Relaxed structures from a DFT study of SiH3(NMe2) adsorbed on amorphous HfO2 with 6.7 OH per nm²

They can include metastable forms and reference structures, such as a clean host or a free molecule. Learned potentials proposed many of the starting structures, and made any amorphous part.

A slab (C2H23Hf28NO63Si), relaxed in r2SCAN+rVV10 with the first 49 atoms held:
118
Lattice="11.0452 0 0 -0.3012 10.8186 0 0 0 34" pbc="T T F"
H 3.936 6.808 5
O 4.146 7.473 5.655
H 0.503 1.544 6.021
H 2.618 3.776 6.006
O 1.034 0.885 6.479
O 1.971 3.436 6.627
H 6.892 8.544 6.691
O 1.544 9.102 6.869
O 9.528 8.735 7.066
Hf 3.057 7.979 7.209
H 4.377 10.627 7.22
O 2.018 6.307 7.3
O 4.565 9.685 7.311
O 6.901 8.257 7.61
Hf -0.088 9.996 7.559
O 10.165 4.413 7.75
Hf 2.333 1.742 7.914
O 4.261 1.958 7.916
Hf 1.026 4.792 7.981
H 6.879 6.044 7.958
O 9.872 0.572 8.287
O 6.962 5.309 8.578
O 7.571 2.533 8.751
Hf 8.725 8.243 8.782
O 1.72 0.124 8.932
Hf 5.617 9.168 9.042
O 1.548 3.061 9.13
Hf 8.717 4.309 9.109
O 3.958 7.954 9.117
Hf 5.618 2.347 9.356
O 9.403 6.454 9.389
O 10.53 9.066 9.431
O 5.564 0.263 9.567
Hf 8.797 1.012 9.78
O 7.66 9.826 9.836
O 0.983 5.385 9.872
O 5.046 4.194 9.951
O 6.887 7.56 9.973
O 9.74 2.813 10.215
Hf 6.206 5.764 10.69
O 1.466 8.172 10.661
Hf 0.733 10.249 10.7
Hf -0.152 6.857 10.828
Hf 0.517 3.438 10.92
O 7.726 4.499 10.956
O 4.279 2.079 11.061
O 6.846 1.814 11.203
Hf 3.387 7.977 11.179
O 5.192 9.052 11.168
O 9.963 0.16 11.248
O 0.989 1.477 11.334
O 4.179 6.114 11.335
O 2.793 10.163 11.541
Hf 5.179 0.299 11.637
O 10.288 5.043 11.583
Hf 4.033 3.994 11.775
O 9.395 8.092 11.791
Hf 7.369 8.724 11.768
O 2.089 3.894 12.151
O 6.73 6.895 12.477
Hf 7.48 3.117 12.615
O 5.782 4.245 12.613
O 6.678 10.471 12.557
O 0.445 9.895 12.718
O 0.381 6.869 12.916
Hf 10.775 1.058 12.962
O -0.08 3.155 13.184
O 3.008 8.111 13.248
O 8.851 1.711 13.255
O 4.381 0.193 13.503
Hf 10.216 5.15 13.565
Hf 10.144 8.576 13.737
Hf 2.233 10.076 13.741
O 8.279 4.683 13.809
H 5.811 4.827 13.947
O 7.947 8.761 13.863
O 3.195 5.223 14.016
O 1.546 1.23 14.069
Hf 1.852 3.317 14.133
O 6.574 1.898 14.169
O 3.893 2.874 14.236
Hf 7.936 0.156 14.257
Hf 7.405 6.686 14.377
Hf 1.912 6.805 14.375
O 9.662 10.502 14.366
O 9.446 6.823 14.622
O 0.731 5.036 14.807
O 5.889 5.265 14.87
O 0.974 8.612 14.861
Hf 4.895 1.319 15.063
H 10.672 1.879 15.637
H 9.307 3.033 15.629
O 6.066 10.576 15.61
O 3.07 10.673 15.692
Hf 4.155 4.673 15.785
H 5.947 9.627 15.81
O 6.568 7.64 15.93
C 9.815 2.251 16.199
O 2.312 3.58 16.227
O 2.923 6.443 16.182
H 2.445 10.725 16.421
N 8.869 1.149 16.465
H 5.989 7.126 16.514
O 4.907 2.769 16.629
H 1.635 4.184 16.556
H 8.71 9.311 16.736
H -0.213 10.562 16.828
H 7.285 2.472 16.854
H 3.123 6.898 17.003
H 10.192 2.684 17.136
Si 9.396 10.551 17.169
C 7.824 1.673 17.365
O 4.873 5.501 17.496
H 7.119 0.884 17.621
H 4.861 2.719 17.585
H 5.645 5.141 17.937
H 8.263 2.073 18.287
H 9.257 10.671 18.649

A slab (C2H23Hf28NO63Si), relaxed in r2SCAN+rVV10 with the first 49 atoms held:
118
Lattice="11.0452 0 0 -0.3012 10.8186 0 0 0 34" pbc="T T F"
H 3.936 6.808 5
O 4.146 7.473 5.655
H 0.503 1.544 6.021
H 2.618 3.776 6.006
O 1.034 0.885 6.479
O 1.971 3.436 6.627
H 6.892 8.544 6.691
O 1.544 9.102 6.869
O 9.528 8.735 7.066
Hf 3.057 7.979 7.209
H 4.377 10.627 7.22
O 2.018 6.307 7.3
O 4.565 9.685 7.311
O 6.901 8.257 7.61
Hf -0.088 9.996 7.559
O 10.165 4.413 7.75
Hf 2.333 1.742 7.914
O 4.261 1.958 7.916
Hf 1.026 4.792 7.981
H 6.879 6.044 7.958
O 9.872 0.572 8.287
O 6.962 5.309 8.578
O 7.571 2.533 8.751
Hf 8.725 8.243 8.782
O 1.72 0.124 8.932
Hf 5.617 9.168 9.042
O 1.548 3.061 9.13
Hf 8.717 4.309 9.109
O 3.958 7.954 9.117
Hf 5.618 2.347 9.356
O 9.403 6.454 9.389
O 10.53 9.066 9.431
O 5.564 0.263 9.567
Hf 8.797 1.012 9.78
O 7.66 9.826 9.836
O 0.983 5.385 9.872
O 5.046 4.194 9.951
O 6.887 7.56 9.973
O 9.74 2.813 10.215
Hf 6.206 5.764 10.69
O 1.466 8.172 10.661
Hf 0.733 10.249 10.7
Hf -0.152 6.857 10.828
Hf 0.517 3.438 10.92
O 7.726 4.499 10.956
O 4.279 2.079 11.061
O 6.846 1.814 11.203
Hf 3.387 7.977 11.179
O 5.192 9.052 11.168
O 9.963 0.16 11.248
O 0.989 1.476 11.334
O 4.178 6.114 11.335
O 2.793 10.163 11.541
Hf 5.179 0.299 11.637
O 10.288 5.042 11.583
Hf 4.032 3.994 11.774
O 9.395 8.092 11.791
Hf 7.369 8.723 11.768
O 2.089 3.893 12.151
O 6.73 6.895 12.477
Hf 7.479 3.117 12.616
O 5.781 4.244 12.613
O 6.678 10.471 12.557
O 0.445 9.895 12.718
O 0.381 6.869 12.916
Hf 10.774 1.058 12.962
O -0.08 3.155 13.184
O 3.008 8.111 13.248
O 8.851 1.711 13.256
O 4.382 0.193 13.503
Hf 10.216 5.15 13.565
Hf 10.144 8.576 13.737
Hf 2.233 10.076 13.741
O 8.279 4.683 13.809
H 5.81 4.828 13.946
O 7.947 8.761 13.863
O 3.195 5.222 14.016
O 1.546 1.23 14.068
Hf 1.852 3.317 14.134
O 6.573 1.897 14.169
O 3.892 2.874 14.239
Hf 7.936 0.156 14.257
Hf 7.405 6.686 14.377
Hf 1.912 6.805 14.375
O 9.661 10.502 14.366
O 9.446 6.822 14.622
O 0.731 5.036 14.807
O 5.888 5.266 14.869
O 0.974 8.612 14.861
Hf 4.895 1.318 15.064
H 10.679 1.865 15.638
H 9.322 3.029 15.629
O 6.067 10.576 15.611
O 3.07 10.671 15.692
Hf 4.155 4.672 15.786
H 5.949 9.627 15.813
O 6.567 7.64 15.93
C 9.825 2.244 16.2
O 2.312 3.581 16.228
O 2.924 6.443 16.182
H 2.446 10.723 16.421
N 8.87 1.149 16.464
H 5.989 7.126 16.514
O 4.908 2.769 16.629
H 1.635 4.185 16.557
H 8.692 9.312 16.747
H 7.293 2.483 16.845
H -0.221 10.548 16.833
H 3.124 6.898 17.003
H 10.204 2.675 17.136
Si 9.388 10.548 17.175
C 7.825 1.681 17.36
O 4.875 5.502 17.496
H 7.115 0.897 17.615
H 4.878 2.722 17.586
H 5.648 5.142 17.937
H 8.264 2.081 18.283
H 9.249 10.675 18.654

A slab (C2H23Hf28NO63Si), relaxed in r2SCAN+rVV10 with the first 49 atoms held:
118
Lattice="11.0452 0 0 -0.3012 10.8186 0 0 0 34" pbc="T T F"
H 3.936 6.808 5
O 4.146 7.473 5.655
H 0.503 1.544 6.021
H 2.618 3.776 6.006
O 1.034 0.885 6.479
O 1.971 3.436 6.627
H 6.892 8.544 6.691
O 1.544 9.102 6.869
O 9.528 8.735 7.066
Hf 3.057 7.979 7.209
H 4.377 10.627 7.22
O 2.018 6.307 7.3
O 4.565 9.685 7.311
O 6.901 8.257 7.61
Hf -0.088 9.996 7.559
O 10.165 4.413 7.75
Hf 2.333 1.742 7.914
O 4.261 1.958 7.916
Hf 1.026 4.792 7.981
H 6.879 6.044 7.958
O 9.872 0.572 8.287
O 6.962 5.309 8.578
O 7.571 2.533 8.751
Hf 8.725 8.243 8.782
O 1.72 0.124 8.932
Hf 5.617 9.168 9.042
O 1.548 3.061 9.13
Hf 8.717 4.309 9.109
O 3.958 7.954 9.117
Hf 5.618 2.347 9.356
O 9.403 6.454 9.389
O 10.53 9.066 9.431
O 5.564 0.263 9.567
Hf 8.797 1.012 9.78
O 7.66 9.826 9.836
O 0.983 5.385 9.872
O 5.046 4.194 9.951
O 6.887 7.56 9.973
O 9.74 2.813 10.215
Hf 6.206 5.764 10.69
O 1.466 8.172 10.661
Hf 0.733 10.249 10.7
Hf -0.152 6.857 10.828
Hf 0.517 3.438 10.92
O 7.726 4.499 10.956
O 4.279 2.079 11.061
O 6.846 1.814 11.203
Hf 3.387 7.977 11.179
O 5.192 9.052 11.168
O 9.963 0.16 11.248
O 0.989 1.476 11.334
O 4.178 6.114 11.335
O 2.793 10.162 11.541
Hf 5.179 0.299 11.637
O 10.288 5.042 11.583
Hf 4.032 3.994 11.775
O 9.395 8.092 11.791
Hf 7.369 8.724 11.768
O 2.089 3.893 12.151
O 6.73 6.896 12.477
Hf 7.479 3.117 12.616
O 5.781 4.244 12.613
O 6.678 10.471 12.557
O 0.446 9.895 12.718
O 0.381 6.869 12.916
Hf 10.774 1.058 12.962
O -0.08 3.155 13.184
O 3.008 8.111 13.248
O 8.85 1.71 13.256
O 4.381 0.195 13.502
Hf 10.216 5.149 13.565
Hf 10.144 8.575 13.737
Hf 2.233 10.076 13.741
O 8.279 4.683 13.809
H 5.811 4.828 13.945
O 7.948 8.761 13.863
O 3.195 5.223 14.015
O 1.545 1.23 14.069
Hf 1.852 3.316 14.134
O 6.574 1.898 14.171
O 3.893 2.874 14.237
Hf 7.936 0.155 14.257
Hf 7.405 6.686 14.377
Hf 1.912 6.805 14.375
O 9.661 10.502 14.365
O 9.447 6.822 14.621
O 0.732 5.035 14.807
O 5.889 5.266 14.868
O 0.974 8.612 14.861
Hf 4.895 1.318 15.064
H 10.651 1.903 15.63
H 9.269 3.035 15.647
O 6.064 10.573 15.607
O 3.069 10.672 15.692
Hf 4.156 4.673 15.784
H 5.947 9.624 15.809
O 6.568 7.64 15.931
C 9.795 2.256 16.205
O 2.314 3.58 16.228
O 2.924 6.443 16.181
H 2.444 10.724 16.42
N 8.87 1.136 16.47
H 5.991 7.126 16.515
O 4.91 2.769 16.63
H 1.636 4.183 16.558
H 8.75 9.301 16.745
H -0.185 10.58 16.797
H 7.267 2.428 16.889
H 3.125 6.897 17.003
H 10.176 2.687 17.141
Si 9.43 10.55 17.161
C 7.825 1.633 17.386
O 4.875 5.502 17.495
H 7.136 0.83 17.642
H 4.855 2.718 17.585
H 5.645 5.138 17.936
H 8.267 2.033 18.307
H 9.314 10.673 18.643

A slab (C2H23Hf28NO63Si), relaxed in r2SCAN+rVV10 with the first 49 atoms held:
118
Lattice="11.0452 0 0 -0.3012 10.8186 0 0 0 34" pbc="T T F"
H 3.936 6.808 5
O 4.146 7.473 5.655
H 0.503 1.544 6.021
H 2.618 3.776 6.006
O 1.034 0.885 6.479
O 1.971 3.436 6.627
H 6.892 8.544 6.691
O 1.544 9.102 6.869
O 9.528 8.735 7.066
Hf 3.057 7.979 7.209
H 4.377 10.627 7.22
O 2.018 6.307 7.3
O 4.565 9.685 7.311
O 6.901 8.257 7.61
Hf -0.088 9.996 7.559
O 10.165 4.413 7.75
Hf 2.333 1.742 7.914
O 4.261 1.958 7.916
Hf 1.026 4.792 7.981
H 6.879 6.044 7.958
O 9.872 0.572 8.287
O 6.962 5.309 8.578
O 7.571 2.533 8.751
Hf 8.725 8.243 8.782
O 1.72 0.124 8.932
Hf 5.617 9.168 9.042
O 1.548 3.061 9.13
Hf 8.717 4.309 9.109
O 3.958 7.954 9.117
Hf 5.618 2.347 9.356
O 9.403 6.454 9.389
O 10.53 9.066 9.431
O 5.564 0.263 9.567
Hf 8.797 1.012 9.78
O 7.66 9.826 9.836
O 0.983 5.385 9.872
O 5.046 4.194 9.951
O 6.887 7.56 9.973
O 9.74 2.813 10.215
Hf 6.206 5.764 10.69
O 1.466 8.172 10.661
Hf 0.733 10.249 10.7
Hf -0.152 6.857 10.828
Hf 0.517 3.438 10.92
O 7.726 4.499 10.956
O 4.279 2.079 11.061
O 6.846 1.814 11.203
Hf 3.387 7.977 11.179
O 5.192 9.052 11.168
O 9.968 0.184 11.262
O 1.004 1.496 11.362
O 4.178 6.136 11.356
Hf 5.155 0.307 11.647
O 10.281 5.046 11.603
O 2.784 10.189 11.572
Hf 4.038 3.944 11.807
O 9.413 8.112 11.813
Hf 7.382 8.693 11.751
O 2.06 4.082 12.149
O 6.781 6.884 12.457
O 6.703 10.466 12.488
Hf 7.443 3.167 12.593
O 5.792 4.359 12.612
O 0.44 9.915 12.734
O 0.411 6.854 12.921
Hf 10.762 1.068 12.997
O -0.053 3.153 13.189
O 8.834 1.766 13.309
O 3.01 8.099 13.253
O 4.469 0.077 13.555
O 3.831 2.748 13.633
Hf 10.264 5.145 13.591
Hf 10.153 8.624 13.756
Hf 2.252 10.089 13.76
O 8.295 4.726 13.851
O 7.901 8.745 13.883
O 6.476 1.912 13.993
H 5.617 5.147 14.006
O 1.527 1.218 14.096
Hf 1.889 3.324 14.07
Hf 7.84 0.187 14.155
O 3.223 5.175 14.284
Hf 7.502 6.674 14.365
Hf 1.922 6.813 14.377
O 9.571 10.53 14.387
O 9.532 6.847 14.616
O 0.781 4.984 14.845
Hf 4.739 1.551 14.94
O 5.78 5.604 14.888
O 0.984 8.63 14.862
O 6.448 0.138 15.728
O 3.087 10.809 15.703
O 2.88 3.112 16.004
H 6.333 3.376 16.084
Hf 4.164 4.954 16.078
O 5.395 3.188 16.203
O 2.918 6.729 16.222
H 5.92 10.142 16.19
O 7.161 7.355 16.275
H 2.733 0.108 16.396
H 7.837 7.842 16.75
H 2.417 2.919 16.825
H 2.855 7.277 17.015
H 6.149 6.63 17.108
O 5.404 6.026 17.463
H 1.574 5.615 18.043
N 3.51 4.796 18.264
H 1.591 3.891 18.441
H 3.688 2.69 18.578
C 2.096 4.853 18.619
H 5.181 3.609 18.793
H 3.277 7.263 18.761
C 4.103 3.639 18.948
Si 4.55 6.465 18.893
H 5.483 7.642 19.142
H 1.969 5.077 19.688
H 3.912 3.686 20.027
H 4.679 5.808 20.229

A slab (C2H23Hf28NO63Si), relaxed in r2SCAN+rVV10 with the first 49 atoms held:
118
Lattice="11.0452 0 0 -0.3012 10.8186 0 0 0 34" pbc="T T F"
H 3.936 6.808 5
O 4.146 7.473 5.655
H 0.503 1.544 6.021
H 2.618 3.776 6.006
O 1.034 0.885 6.479
O 1.971 3.436 6.627
H 6.892 8.544 6.691
O 1.544 9.102 6.869
O 9.528 8.735 7.066
Hf 3.057 7.979 7.209
H 4.377 10.627 7.22
O 2.018 6.307 7.3
O 4.565 9.685 7.311
O 6.901 8.257 7.61
Hf -0.088 9.996 7.559
O 10.165 4.413 7.75
Hf 2.333 1.742 7.914
O 4.261 1.958 7.916
Hf 1.026 4.792 7.981
H 6.879 6.044 7.958
O 9.872 0.572 8.287
O 6.962 5.309 8.578
O 7.571 2.533 8.751
Hf 8.725 8.243 8.782
O 1.72 0.124 8.932
Hf 5.617 9.168 9.042
O 1.548 3.061 9.13
Hf 8.717 4.309 9.109
O 3.958 7.954 9.117
Hf 5.618 2.347 9.356
O 9.403 6.454 9.389
O 10.53 9.066 9.431
O 5.564 0.263 9.567
Hf 8.797 1.012 9.78
O 7.66 9.826 9.836
O 0.983 5.385 9.872
O 5.046 4.194 9.951
O 6.887 7.56 9.973
O 9.74 2.813 10.215
Hf 6.206 5.764 10.69
O 1.466 8.172 10.661
Hf 0.733 10.249 10.7
Hf -0.152 6.857 10.828
Hf 0.517 3.438 10.92
O 7.726 4.499 10.956
O 4.279 2.079 11.061
O 6.846 1.814 11.203
Hf 3.387 7.977 11.179
O 5.192 9.052 11.168
O 9.967 0.159 11.254
O 0.984 1.479 11.34
O 4.174 6.113 11.33
O 2.797 10.177 11.549
Hf 5.157 0.3 11.637
O 10.298 5.037 11.596
Hf 7.385 8.7 11.746
Hf 4.027 4.002 11.774
O 9.409 8.09 11.796
O 2.086 3.873 12.159
O 6.738 6.888 12.468
O 6.693 10.458 12.495
Hf 7.483 3.127 12.603
O 5.777 4.251 12.612
O 0.454 9.902 12.729
O 0.396 6.866 12.92
Hf 10.791 1.06 12.985
O 8.861 1.719 13.23
O -0.074 3.153 13.234
O 3.022 8.11 13.242
O 4.433 0.154 13.528
Hf 10.235 5.153 13.581
O 8.29 4.697 13.806
Hf 10.166 8.594 13.755
O 7.944 8.764 13.842
Hf 2.254 10.089 13.759
H 5.802 4.888 13.915
O 3.204 5.192 14.008
Hf 7.918 0.14 14.15
O 1.567 1.223 14.072
O 6.568 1.869 14.089
Hf 1.861 3.325 14.158
O 3.893 2.85 14.269
Hf 7.429 6.708 14.378
Hf 1.942 6.799 14.374
O 9.635 10.518 14.392
O 9.468 6.835 14.627
O 0.752 5.041 14.832
O 5.885 5.331 14.838
O 0.996 8.617 14.861
Hf 4.93 1.342 15.089
O 3.113 10.698 15.71
O 6.221 10.691 15.697
Hf 4.207 4.658 15.791
H 8.765 1.744 15.887
O 6.671 7.64 15.983
H 6.121 9.764 15.983
O 2.998 6.473 16.143
O 2.392 3.55 16.243
H 8.328 4.306 16.17
H 2.506 10.76 16.452
O 5.176 2.842 16.566
H 6.09 7.14 16.573
H 1.728 4.096 16.68
H 6.039 2.93 17.035
H 3.175 6.896 16.986
C 8.203 4.426 17.249
Si 8.803 1.82 17.371
H 7.44 5.193 17.414
O 4.85 5.489 17.529
H 9.148 4.783 17.683
H 10.222 2.076 17.755
N 7.769 3.148 17.832
H 8.318 0.579 18.008
H 5.314 4.942 18.164
C 7.519 3.269 19.268
H 6.74 4.016 19.453
H 7.174 2.316 19.672
H 8.412 3.587 19.825
